Relaxed structures from a DFT study of the etch step (*N)2(*NH)Si(NH2) + SF4(g) → (*N)2(*NH)SiF + SF3(NH2)(g) (SF4 replacing NH2) on β-Si3N4(0001) with 6.0 NH2 and 6.0 NH per nm²

They can include metastable forms and reference structures, such as a clean host or a free molecule. Learned potentials proposed many of the starting structures, and made any amorphous part.

A slab (4 F, 45 H, 69 N, 1 S and 45 Si atoms), relaxed in r2SCAN+rVV10 with the first 60 atoms held:
164
Lattice="13.1581 0 0 -6.5791 11.3953 0 0 0 25" pbc="T T F"
H 10.907 0.976 6
H 6.859 1.361 6
H 1.971 1.461 6
H 4.328 4.775 6
H 0.28 5.159 6
H 8.55 5.26 6
H -2.251 8.573 6
H 6.859 8.958 6
H 1.971 9.058 6
H 4.546 1.866 6.36
H -0.657 2.727 6.36
H 9.269 3.005 6.359
H -2.033 5.664 6.36
H 5.922 6.525 6.36
H 2.689 6.803 6.359
H 4.546 9.463 6.36
H -0.657 10.323 6.36
H -3.89 10.602 6.359
N 8.772 0 7.197
Si 10.487 0.212 7.197
Si 7.731 1.379 7.197
Si 1.52 2.207 7.197
N -0.203 2.392 7.197
N 4.609 2.426 7.197
N 8.752 2.779 7.197
N 2.193 3.798 7.197
Si 3.908 4.011 7.197
Si 1.152 5.177 7.197
Si 8.099 6.006 7.197
N -1.97 6.225 7.197
N 6.376 6.191 7.197
N 2.173 6.577 7.197
N -4.386 7.597 7.197
Si -2.672 7.809 7.197
Si 7.731 8.975 7.197
Si 1.52 9.804 7.197
N -0.203 9.989 7.197
N 4.609 10.023 7.197
N -4.406 10.375 7.197
N 4.386 0 8.649
N 10.985 1.02 8.649
N 1.97 1.372 8.649
N 6.783 1.406 8.649
Si 5.059 1.591 8.649
Si -1.152 2.42 8.649
Si 9.251 3.586 8.649
N -2.193 3.799 8.649
N 4.406 4.818 8.649
N 0.203 5.205 8.649
N 8.549 5.171 8.649
Si -1.52 5.389 8.649
Si 5.427 6.218 8.649
Si 2.672 7.384 8.649
N 4.386 7.597 8.649
N -2.173 8.617 8.649
N 1.97 8.969 8.649
N 6.782 9.003 8.649
Si 5.059 9.188 8.649
Si -1.152 10.017 8.649
Si -3.908 11.183 8.649
Si 10.494 0.2 10.102
Si 7.741 1.388 10.101
Si 1.506 2.211 10.094
N -0.219 2.388 10.098
N 4.613 2.414 10.098
N 8.76 2.793 10.096
N 2.19 3.799 10.122
Si 3.91 4.004 10.102
Si 1.158 5.191 10.102
Si 8.085 6.006 10.103
N -1.962 6.209 10.096
N 6.36 6.191 10.095
N 2.18 6.592 10.095
N -4.387 7.596 10.129
Si -2.666 7.795 10.101
Si 7.737 8.986 10.102
Si 1.508 9.804 10.102
N -0.218 9.987 10.094
N 4.619 10.01 10.095
N -4.397 10.388 10.094
N 2.195 11.394 10.127
N 1.963 1.377 11.545
Si 5.079 1.583 11.548
N 10.984 1.003 11.558
N 6.798 1.406 11.554
Si -1.163 2.402 11.563
Si 9.248 3.604 11.557
N 4.398 4.811 11.553
N 0.217 5.217 11.556
N 8.533 5.176 11.557
Si -1.501 5.385 11.559
Si 5.414 6.208 11.558
Si 2.669 7.401 11.557
N 4.388 7.6 11.649
N -2.172 8.598 11.554
N 1.951 8.973 11.555
N 6.796 9.02 11.558
Si 5.076 9.187 11.559
Si -1.162 9.999 11.553
Si -3.907 11.196 11.552
N -2.189 11.391 11.648
N -2.189 3.796 11.655
N -0.152 2.395 12.949
N 4.587 2.471 12.922
N 8.748 2.731 12.939
N 6.418 6.209 12.941
N -2.011 6.252 12.941
N 2.172 6.529 12.938
N -0.158 10.007 12.937
N 4.566 10.056 12.939
N -4.398 10.324 12.942
Si 10.471 0.228 13.024
Si 7.73 1.363 13.014
Si 1.542 2.236 12.984
Si 3.906 4.036 13.026
Si 1.144 5.167 13.022
Si 8.115 6.007 13.023
Si -2.683 7.82 13.018
Si 7.72 8.961 13.024
Si 1.538 9.799 13.022
N 2.202 3.804 13.144
N -4.388 7.599 13.177
N 2.184 11.39 13.175
H 9.506 2.678 13.621
H -0.495 3.06 13.643
H -2.418 5.621 13.63
H 2.918 6.497 13.632
H 6.072 6.873 13.633
H 4.174 9.422 13.634
H -3.624 10.237 13.602
H -0.535 10.633 13.643
H 4.73 1.939 13.769
H 1.641 0.399 14.435
N 10.881 1.137 14.43
N 0.166 5.078 14.437
N 8.688 5.186 14.428
N -2.249 8.731 14.426
N 6.728 8.901 14.433
N 2.095 8.978 14.431
N 6.747 1.349 14.455
N 1.936 1.374 14.474
N 4.318 4.886 14.459
H 11.86 1.276 14.633
H 8.405 4.229 14.575
H -0.503 5.817 14.59
H 1.788 8.031 14.595
H -1.264 8.882 14.588
H 6.083 9.663 14.589
H 2.918 1.379 14.725
H 5.278 5.123 14.65
H 6.405 2.252 14.76
H 7.219 0.906 15.233
H 10.408 0.828 15.27
H 3.801 4.62 15.287
H 0.689 4.863 15.277
H 8.653 5.721 15.284
H -2.71 8.423 15.272
H 7.225 8.677 15.284
H 2.11 9.521 15.282
S 0.946 2.211 16.394
F 2.069 3.536 16.424
F 0.018 0.785 16.48
F 2.123 1.362 17.027
F 0.419 2.643 17.854

A slab (4 F, 45 H, 69 N, 1 S and 45 Si atoms), relaxed in r2SCAN+rVV10 with the first 60 atoms held:
164
Lattice="13.1581 0 0 -6.5791 11.3953 0 0 0 25" pbc="T T F"
H 10.907 0.976 6
H 6.859 1.361 6
H 1.971 1.461 6
H 4.328 4.775 6
H 0.28 5.159 6
H 8.55 5.26 6
H -2.251 8.573 6
H 6.859 8.958 6
H 1.971 9.058 6
H 4.546 1.866 6.36
H -0.657 2.727 6.36
H 9.269 3.005 6.359
H -2.033 5.664 6.36
H 5.922 6.525 6.36
H 2.689 6.803 6.359
H 4.546 9.463 6.36
H -0.657 10.323 6.36
H -3.89 10.602 6.359
N 8.772 0 7.197
Si 10.487 0.212 7.197
Si 7.731 1.379 7.197
Si 1.52 2.207 7.197
N -0.203 2.392 7.197
N 4.609 2.426 7.197
N 8.752 2.779 7.197
N 2.193 3.798 7.197
Si 3.908 4.011 7.197
Si 1.152 5.177 7.197
Si 8.099 6.006 7.197
N -1.97 6.225 7.197
N 6.376 6.191 7.197
N 2.173 6.577 7.197
N -4.386 7.597 7.197
Si -2.672 7.809 7.197
Si 7.731 8.975 7.197
Si 1.52 9.804 7.197
N -0.203 9.989 7.197
N 4.609 10.023 7.197
N -4.406 10.375 7.197
N 4.386 0 8.649
N 10.985 1.02 8.649
N 1.97 1.372 8.649
N 6.783 1.406 8.649
Si 5.059 1.591 8.649
Si -1.152 2.42 8.649
Si 9.251 3.586 8.649
N -2.193 3.799 8.649
N 4.406 4.818 8.649
N 0.203 5.205 8.649
N 8.549 5.171 8.649
Si -1.52 5.389 8.649
Si 5.427 6.218 8.649
Si 2.672 7.384 8.649
N 4.386 7.597 8.649
N -2.173 8.617 8.649
N 1.97 8.969 8.649
N 6.782 9.003 8.649
Si 5.059 9.188 8.649
Si -1.152 10.017 8.649
Si -3.908 11.183 8.649
Si 10.493 0.198 10.101
Si 7.74 1.389 10.101
Si 1.506 2.209 10.097
N -0.218 2.388 10.094
N 4.614 2.413 10.095
N 8.757 2.793 10.093
N 2.192 3.797 10.13
Si 3.913 4.002 10.103
Si 1.16 5.191 10.102
Si 8.084 6.009 10.102
N -1.961 6.213 10.091
N 6.358 6.192 10.095
N 2.183 6.592 10.096
N -4.387 7.6 10.127
Si -2.665 7.798 10.106
Si 7.737 8.987 10.103
Si 1.505 9.804 10.103
N -0.22 9.986 10.096
N 4.62 10.01 10.096
N -4.399 10.391 10.097
N 2.194 11.394 10.128
Si 5.081 1.581 11.546
Si -1.177 2.412 11.546
Si -1.502 5.384 11.548
N 10.989 1.001 11.556
N 1.951 1.373 11.561
N 6.798 1.413 11.554
Si 9.24 3.61 11.552
N 10.96 3.8 11.633
N 4.402 4.806 11.557
N 0.219 5.217 11.555
N 8.529 5.182 11.554
Si 5.416 6.207 11.559
Si 2.669 7.404 11.559
N -2.17 8.592 11.565
N 1.948 8.975 11.559
N 6.801 9.031 11.564
Si 5.078 9.189 11.562
Si -1.164 9.994 11.559
Si -3.903 11.194 11.553
N -2.189 11.391 11.644
N 4.389 7.601 11.652
N -0.171 2.452 12.928
N 4.557 2.459 12.911
N 8.746 2.736 12.931
N -2.005 6.24 12.926
N 6.424 6.215 12.939
N 2.175 6.529 12.94
N -0.162 10.021 12.944
N 4.56 10.056 12.942
Si 10.468 0.231 13.021
Si 7.726 1.372 13.02
Si 1.52 2.247 12.982
Si 3.901 4.032 13.028
Si 1.14 5.175 13.025
Si 8.121 6.01 13.025
Si -2.669 7.804 13.044
Si 7.731 8.959 13.026
Si 1.533 9.806 13.025
N -4.388 10.332 12.955
N 8.764 0.002 13.183
N 2.193 3.805 13.176
N -4.381 7.602 13.177
H 9.488 2.712 13.629
H -0.499 3.159 13.588
H -2.375 5.613 13.637
H 2.919 6.496 13.636
H 6.077 6.878 13.631
H 4.144 9.422 13.624
H -3.613 10.285 13.615
H -0.525 10.675 13.635
H 4.494 1.864 13.727
H 1.665 0.335 14.327
N 10.9 1.145 14.421
N 6.74 1.349 14.441
N 4.338 4.895 14.447
N 0.157 5.085 14.441
N 8.686 5.189 14.43
N 6.735 8.904 14.431
N 2.098 8.98 14.432
N 1.809 1.336 14.494
H 11.87 1.389 14.546
N -2.183 8.543 14.5
H 8.364 4.254 14.62
H 5.31 5.126 14.591
H -0.491 5.839 14.621
H 1.771 8.037 14.586
H -1.273 8.962 14.597
H 6.051 9.633 14.57
H 6.263 2.203 14.694
H 1.11 1.649 15.162
H -2.838 8.904 15.172
H 10.473 0.844 15.285
H 7.177 0.945 15.257
H 3.892 4.572 15.296
H 0.671 4.839 15.277
H 8.745 5.749 15.269
H 7.202 8.655 15.291
H 2.058 9.523 15.283
F -2.595 11.251 15.489
S 3.539 1.454 15.935
F 2.893 2.937 16.514
F 2.45 0.759 16.861
F 4.609 1.425 17.156

A slab (4 F, 45 H, 69 N, 1 S and 45 Si atoms), relaxed in r2SCAN+rVV10 with the first 60 atoms held:
164
Lattice="13.1581 0 0 -6.5791 11.3953 0 0 0 25" pbc="T T F"
H 10.907 0.976 6
H 6.859 1.361 6
H 1.971 1.461 6
H 4.328 4.775 6
H 0.28 5.159 6
H 8.55 5.26 6
H -2.251 8.573 6
H 6.859 8.958 6
H 1.971 9.058 6
H 4.546 1.866 6.36
H -0.657 2.727 6.36
H 9.269 3.005 6.359
H -2.033 5.664 6.36
H 5.922 6.525 6.36
H 2.689 6.803 6.359
H 4.546 9.463 6.36
H -0.657 10.323 6.36
H -3.89 10.602 6.359
N 8.772 0 7.197
Si 10.487 0.212 7.197
Si 7.731 1.379 7.197
Si 1.52 2.207 7.197
N -0.203 2.392 7.197
N 4.609 2.426 7.197
N 8.752 2.779 7.197
N 2.193 3.798 7.197
Si 3.908 4.011 7.197
Si 1.152 5.177 7.197
Si 8.099 6.006 7.197
N -1.97 6.225 7.197
N 6.376 6.191 7.197
N 2.173 6.577 7.197
N -4.386 7.597 7.197
Si -2.672 7.809 7.197
Si 7.731 8.975 7.197
Si 1.52 9.804 7.197
N -0.203 9.989 7.197
N 4.609 10.023 7.197
N -4.406 10.375 7.197
N 4.386 0 8.649
N 10.985 1.02 8.649
N 1.97 1.372 8.649
N 6.783 1.406 8.649
Si 5.059 1.591 8.649
Si -1.152 2.42 8.649
Si 9.251 3.586 8.649
N -2.193 3.799 8.649
N 4.406 4.818 8.649
N 0.203 5.205 8.649
N 8.549 5.171 8.649
Si -1.52 5.389 8.649
Si 5.427 6.218 8.649
Si 2.672 7.384 8.649
N 4.386 7.597 8.649
N -2.173 8.617 8.649
N 1.97 8.969 8.649
N 6.782 9.003 8.649
Si 5.059 9.188 8.649
Si -1.152 10.017 8.649
Si -3.908 11.183 8.649
N 8.774 -0.001 10.128
Si 10.495 0.2 10.103
Si 7.741 1.388 10.101
Si 1.506 2.211 10.094
N -0.219 2.388 10.098
N 4.614 2.414 10.099
N 8.76 2.792 10.096
N 2.191 3.799 10.121
Si 3.91 4.004 10.102
Si 1.159 5.191 10.102
Si 8.084 6.005 10.103
N -1.962 6.21 10.096
N 6.359 6.189 10.096
N 2.181 6.592 10.094
N -4.387 7.596 10.129
Si -2.666 7.794 10.101
Si 7.738 8.985 10.102
Si 1.508 9.804 10.102
N -0.217 9.987 10.094
N 4.619 10.011 10.095
N -4.398 10.388 10.093
N 1.962 1.378 11.547
N 10.986 1.002 11.56
N 6.799 1.406 11.558
Si 5.08 1.583 11.551
Si -1.163 2.403 11.562
Si 9.25 3.604 11.556
N 4.395 4.812 11.554
N 0.219 5.217 11.555
N 8.533 5.175 11.557
Si -1.498 5.385 11.559
Si 5.414 6.206 11.558
Si 2.669 7.401 11.557
N 4.388 7.6 11.649
N -2.172 8.599 11.554
N 1.952 8.974 11.555
N 6.795 9.019 11.556
Si 5.075 9.186 11.557
Si -1.162 9.999 11.552
Si -3.907 11.196 11.551
N -2.189 11.391 11.648
N -2.188 3.796 11.654
N -0.154 2.398 12.948
N 4.586 2.471 12.925
N 8.751 2.73 12.94
N 6.418 6.208 12.942
N -2.008 6.255 12.938
N 2.171 6.531 12.938
N -0.157 10.008 12.936
N 4.566 10.053 12.938
N -4.395 10.317 12.937
Si 10.476 0.226 13.027
Si 7.735 1.363 13.015
Si 1.539 2.237 12.988
Si 3.904 4.035 13.028
Si 1.143 5.169 13.026
Si 8.115 6.005 13.023
Si -2.683 7.819 13.017
Si 7.719 8.957 13.022
Si 1.539 9.798 13.023
N 2.2 3.803 13.149
N 8.77 7.597 13.178
N 2.188 11.389 13.181
H 9.51 2.679 13.62
H -0.494 3.07 13.637
H -2.401 5.623 13.635
H 2.912 6.504 13.636
H 6.073 6.872 13.634
H 4.177 9.418 13.633
H -3.621 10.227 13.596
H -0.54 10.624 13.647
H 4.799 1.97 13.777
H 1.62 0.382 14.391
N 10.894 1.13 14.433
N 0.164 5.081 14.431
N 8.687 5.185 14.43
N -2.249 8.729 14.426
N 6.728 8.902 14.433
N 2.093 8.976 14.433
N 1.961 1.342 14.459
N 6.753 1.36 14.46
N 4.32 4.883 14.46
H 2.967 1.268 14.576
H 11.866 1.326 14.615
H 8.408 4.227 14.577
H 5.279 5.127 14.65
H -0.488 5.825 14.622
H 1.782 8.031 14.6
H -1.262 8.871 14.591
H 6.083 9.665 14.582
H 6.454 2.273 14.781
H 7.212 0.888 15.229
H 10.431 0.835 15.282
H 3.803 4.622 15.289
H 0.629 4.749 15.265
H 8.651 5.721 15.286
H -2.712 8.418 15.269
H 7.233 8.698 15.285
H 2.117 9.52 15.283
F 0.133 2.454 15.999
F 2.092 3.466 16.469
S 1.452 1.865 16.647
F 0.618 0.389 16.733
F 0.936 2.246 18.125

A slab (4 F, 45 H, 69 N, 1 S and 45 Si atoms), relaxed in r2SCAN+rVV10 with the first 60 atoms held:
164
Lattice="13.1581 0 0 -6.5791 11.3953 0 0 0 25" pbc="T T F"
H 10.907 0.976 6
H 6.859 1.361 6
H 1.971 1.461 6
H 4.328 4.775 6
H 0.28 5.159 6
H 8.55 5.26 6
H -2.251 8.573 6
H 6.859 8.958 6
H 1.971 9.058 6
H 4.546 1.866 6.36
H -0.657 2.727 6.36
H 9.269 3.005 6.359
H -2.033 5.664 6.36
H 5.922 6.525 6.36
H 2.689 6.803 6.359
H 4.546 9.463 6.36
H -0.657 10.323 6.36
H -3.89 10.602 6.359
N 8.772 0 7.197
Si 10.487 0.212 7.197
Si 7.731 1.379 7.197
Si 1.52 2.207 7.197
N -0.203 2.392 7.197
N 4.609 2.426 7.197
N 8.752 2.779 7.197
N 2.193 3.798 7.197
Si 3.908 4.011 7.197
Si 1.152 5.177 7.197
Si 8.099 6.006 7.197
N -1.97 6.225 7.197
N 6.376 6.191 7.197
N 2.173 6.577 7.197
N -4.386 7.597 7.197
Si -2.672 7.809 7.197
Si 7.731 8.975 7.197
Si 1.52 9.804 7.197
N -0.203 9.989 7.197
N 4.609 10.023 7.197
N -4.406 10.375 7.197
N 4.386 0 8.649
N 10.985 1.02 8.649
N 1.97 1.372 8.649
N 6.783 1.406 8.649
Si 5.059 1.591 8.649
Si -1.152 2.42 8.649
Si 9.251 3.586 8.649
N -2.193 3.799 8.649
N 4.406 4.818 8.649
N 0.203 5.205 8.649
N 8.549 5.171 8.649
Si -1.52 5.389 8.649
Si 5.427 6.218 8.649
Si 2.672 7.384 8.649
N 4.386 7.597 8.649
N -2.173 8.617 8.649
N 1.97 8.969 8.649
N 6.782 9.003 8.649
Si 5.059 9.188 8.649
Si -1.152 10.017 8.649
Si -3.908 11.183 8.649
N 8.774 -0.001 10.128
Si 10.494 0.199 10.101
Si 7.74 1.389 10.101
Si 1.505 2.208 10.098
N -0.219 2.389 10.094
N 4.613 2.413 10.095
N 8.758 2.793 10.093
N 2.191 3.796 10.13
Si 3.913 4.001 10.103
Si 1.159 5.191 10.103
Si 8.083 6.009 10.101
N -1.961 6.213 10.093
N 6.358 6.192 10.096
N 2.182 6.591 10.096
N -4.388 7.599 10.128
Si -2.666 7.797 10.102
Si 7.737 8.988 10.104
Si 1.507 9.804 10.103
N -0.218 9.987 10.094
N 4.62 10.01 10.096
N -4.398 10.39 10.096
Si 5.081 1.581 11.547
Si -1.177 2.414 11.547
N 10.989 1.003 11.556
N 1.948 1.369 11.563
N 6.798 1.414 11.554
Si 9.241 3.609 11.551
N 10.96 3.803 11.637
N 4.404 4.803 11.558
N 0.218 5.22 11.557
N 8.53 5.181 11.555
Si -1.502 5.387 11.554
Si 5.415 6.206 11.559
Si 2.668 7.403 11.559
N -2.168 8.594 11.558
N 1.949 8.975 11.558
N 6.8 9.03 11.563
Si 5.077 9.188 11.561
Si -1.161 9.997 11.556
Si -3.903 11.192 11.556
N -2.188 11.391 11.641
N 4.388 7.6 11.651
N -0.173 2.453 12.93
N 4.557 2.455 12.915
N 8.748 2.734 12.93
N -2.006 6.245 12.938
N 6.422 6.216 12.939
N 2.174 6.529 12.942
N -0.161 10.018 12.94
N 4.559 10.056 12.941
Si 10.467 0.232 13.02
Si 7.726 1.372 13.021
Si 1.518 2.244 12.985
Si 3.901 4.028 13.029
Si 1.143 5.172 13.025
Si 8.117 6.01 13.022
Si -2.673 7.813 13.027
Si 7.731 8.961 13.026
Si 1.533 9.806 13.024
N -4.379 10.326 12.958
N 8.764 0.001 13.181
N 2.194 3.802 13.167
N -4.382 7.599 13.178
H 9.494 2.703 13.624
H -0.497 3.165 13.587
H -2.408 5.614 13.631
H 2.923 6.49 13.633
H 6.076 6.882 13.63
H 4.141 9.423 13.623
H -3.583 10.212 13.593
H -0.529 10.665 13.635
H 4.479 1.853 13.724
H 1.778 0.318 14.292
N 10.896 1.147 14.419
N 6.743 1.345 14.44
N 4.33 4.898 14.446
N 0.165 5.068 14.443
N 8.683 5.183 14.428
N -2.244 8.706 14.424
N 6.728 8.902 14.428
N 2.099 8.981 14.431
N 1.811 1.326 14.489
H 11.863 1.401 14.545
H 8.365 4.239 14.587
H 5.299 5.129 14.603
H -0.49 5.813 14.631
H 1.784 8.034 14.583
H -1.291 8.97 14.609
H 6.048 9.637 14.555
H 6.241 2.184 14.695
H 1.047 1.541 15.124
H 7.168 0.932 15.258
H 10.466 0.853 15.284
H 3.861 4.598 15.291
H 0.676 4.8 15.275
H 8.664 5.729 15.278
H -2.78 8.574 15.267
H 7.21 8.69 15.291
H 2.064 9.521 15.284
F 4.018 0.068 15.66
S 3.456 1.637 15.99
F 2.682 3.115 16.462
F 2.373 0.932 16.916
F 4.473 1.756 17.252

A molecule (3 F, 2 H, 1 N and 1 S atoms), relaxed in r2SCAN+rVV10:
7
pbc="F F F"
N -0.345 -0.18 -0.808
H -1.278 0.195 -0.867
H -0.17 -1.144 -1.042
S 0.613 0.466 0.318
F 0.157 -0.097 1.741
F -0.567 1.683 0.499
F 1.589 -0.923 0.159
